Relaxed crystal structures

Cu2ZnGeTe4 (I-4), relaxed in HSEsol:
{"group": "I-4", "cell": {"a": 5.978, "c": 11.866}, "sites": [["Cu", "2a", 0, 0, 0], ["Cu", "2c", 0, 0.5, 0.25], ["Zn", "2b", 0, 0, 0.5], ["Ge", "2d", 0, 0.5, 0.75], ["Te", "8g", 0.2426, 0.2467, 0.1245]]}

SrCu2SiTe4 (I-42m), relaxed in HSEsol:
{"group": "I-42m", "cell": {"a": 6.984, "c": 9.246}, "sites": [["Sr", "2a", 0, 0, 0], ["Si", "2b", 0, 0, 0.5], ["Cu", "4d", 0, 0.5, 0.25], ["Te", "8i", 0.2035, 0.2035, 0.3421]]}

SrAg2SiTe4 (I-42m), relaxed in HSEsol:
{"group": "I-42m", "cell": {"a": 7.494, "c": 8.519}, "sites": [["Sr", "2a", 0, 0, 0], ["Si", "2b", 0, 0, 0.5], ["Ag", "4d", 0, 0.5, 0.25], ["Te", "8i", 0.1952, 0.1952, 0.3369]]}

SrCu2ThTe4 (P-3m1), relaxed in HSEsol:
{"group": "P-3m1", "cell": {"a": 4.404, "c": 14.193}, "sites": [["Sr", "1a", 0, 0, 0], ["Th", "1b", 0, 0, 0.5], ["Cu", "2d", "1/3", "2/3", 0.8222], ["Te", "2d", "1/3", "2/3", 0.1465], ["Te", "2d", "1/3", "2/3", 0.6269]]}

LaYCu2Te4 (P-3m1), relaxed in HSEsol:
{"group": "P-3m1", "cell": {"a": 4.379, "c": 13.712}, "sites": [["La", "1a", 0, 0, 0], ["Y", "1b", 0, 0, 0.5], ["Cu", "2d", "1/3", "2/3", 0.8084], ["Te", "2d", "1/3", "2/3", 0.1416], ["Te", "2d", "1/3", "2/3", 0.6233]]}

YCu2ScTe4 (Cmm2), relaxed in PBEsol:
{"group": "Cmm2", "cell": {"a": 9.359, "b": 9.287, "c": 4.671}, "sites": [["Sc", "2a", 0, 0, 0.968], ["Y", "2b", 0, 0.5, 0.3524], ["Cu", "4c", 0.25, 0.25, 0.1611], ["Te", "4d", 0.1931, 0, 0.4388], ["Te", "4e", 0, 0.2927, -0.1298]]}

Cu2MgHfTe4 (Cmm2), relaxed in HSEsol:
{"group": "Cmm2", "cell": {"a": 9.332, "b": 9.148, "c": 4.515}, "sites": [["Hf", "2a", 0, 0, 0.04], ["Mg", "2b", 0, 0.5, 0.4309], ["Cu", "4c", 0.25, 0.25, 0.2106], ["Te", "4d", 0.2003, 0, 0.5036], ["Te", "4e", 0, 0.2991, 0.9351]]}

BaCu2ThTe4 (C2/m), relaxed in PBEsol:
{"group": "C2/m", "cell": {"a": 15.382, "b": 4.28, "c": 9.93, "beta": 132.12}, "sites": [["Th", "2a", 0, 0, 0], ["Ba", "2c", 0, 0, 0.5], ["Cu", "4i", 0.6825, 0, 0.9966], ["Te", "4i", 0.2624, 0, 0.2053], ["Te", "4i", 0.5452, 0, 0.266]]}

BaCu2ThTe4 (C2/m), relaxed in HSEsol:
{"group": "C2/m", "cell": {"a": 15.458, "b": 4.316, "c": 9.987, "beta": 132.31}, "sites": [["Th", "2a", 0, 0, 0], ["Ba", "2c", 0, 0, 0.5], ["Cu", "4i", 0.6845, 0, 0.9978], ["Te", "4i", 0.2622, 0, 0.205], ["Te", "4i", 0.5442, 0, 0.262]]}

SrCu2ThTe4 (C2/m), relaxed in HSEsol:
{"group": "C2/m", "cell": {"a": 15.297, "b": 4.256, "c": 9.934, "beta": 132.79}, "sites": [["Th", "2a", 0, 0, 0], ["Sr", "2c", 0, 0, 0.5], ["Cu", "4i", 0.689, 0, 1.002], ["Te", "4i", 0.2685, 0, 0.2159], ["Te", "4i", 0.5439, 0, 0.2652]]}

LaYCu2Te4 (C2/m), relaxed in PBEsol:
{"group": "C2/m", "cell": {"a": 15.014, "b": 4.095, "c": 9.542, "beta": 132.07}, "sites": [["Y", "2a", 0, 0, 0], ["La", "2c", 0, 0, 0.5], ["Cu", "4i", 0.6944, 0, 0.0025], ["Te", "4i", 0.2674, 0, 0.229], ["Te", "4i", 0.5384, 0, 0.2669]]}

LaAcCu2Te4 (C2/m), relaxed in PBEsol:
{"group": "C2/m", "cell": {"a": 15.737, "b": 4.225, "c": 9.887, "beta": 133.39}, "sites": [["La", "2a", 0, 0, 0], ["Ac", "2c", 0, 0, 0.5], ["Cu", "4i", 0.6954, 0, 0.0029], ["Te", "4i", 0.2681, 0, 0.2199], ["Te", "4i", 0.5335, 0, 0.268]]}

LaYCu2Te4 (C2/m), relaxed in HSEsol:
{"group": "C2/m", "cell": {"a": 15.077, "b": 4.131, "c": 9.596, "beta": 132.31}, "sites": [["Y", "2a", 0, 0, 0], ["La", "2c", 0, 0, 0.5], ["Cu", "4i", 0.6953, 0, 1.0036], ["Te", "4i", 0.2682, 0, 0.2284], ["Te", "4i", 0.5379, 0, 0.2643]]}

LaAcCu2Te4 (C2/m), relaxed in HSEsol:
{"group": "C2/m", "cell": {"a": 15.763, "b": 4.256, "c": 9.916, "beta": 133.31}, "sites": [["La", "2a", 0, 0, 0], ["Ac", "2c", 0, 0, 0.5], ["Cu", "4i", 0.695, 0, 0.0032], ["Te", "4i", 0.2688, 0, 0.2198], ["Te", "4i", 0.5337, 0, 0.2667]]}

BaCu2ThTe4 (Cm), relaxed in HSEsol:
{"group": "Cm", "cell": {"a": 15.615, "b": 4.386, "c": 9.817, "beta": 131.46}, "sites": [["Th", "2a", 0, 0, 0], ["Ba", "2a", 0.4055, 0, 0.4712], ["Cu", "2a", 0.3248, 0, 1.0067], ["Cu", "2a", 0.6882, 0, 0.0175], ["Te", "2a", 0.9136, 0, 0.2076], ["Te", "2a", 0.1004, 0, 0.8135], ["Te", "2a", 0.6775, 0, 0.2717], ["Te", "2a", 0.3274, 0, 0.7443]]}

BaCu2ThTe4 (C2/m), relaxed in HSEsol:
{"group": "C2/m", "cell": {"a": 15.764, "b": 4.437, "c": 8.471, "beta": 117.15}, "sites": [["Th", "2a", 0, 0, 0], ["Ba", "2d", 0, 0.5, 0.5], ["Cu", "4i", 0.3277, 0, 0.9925], ["Te", "4i", 0.8642, 0, 0.1788], ["Te", "4i", 0.6256, 0, 0.2612]]}
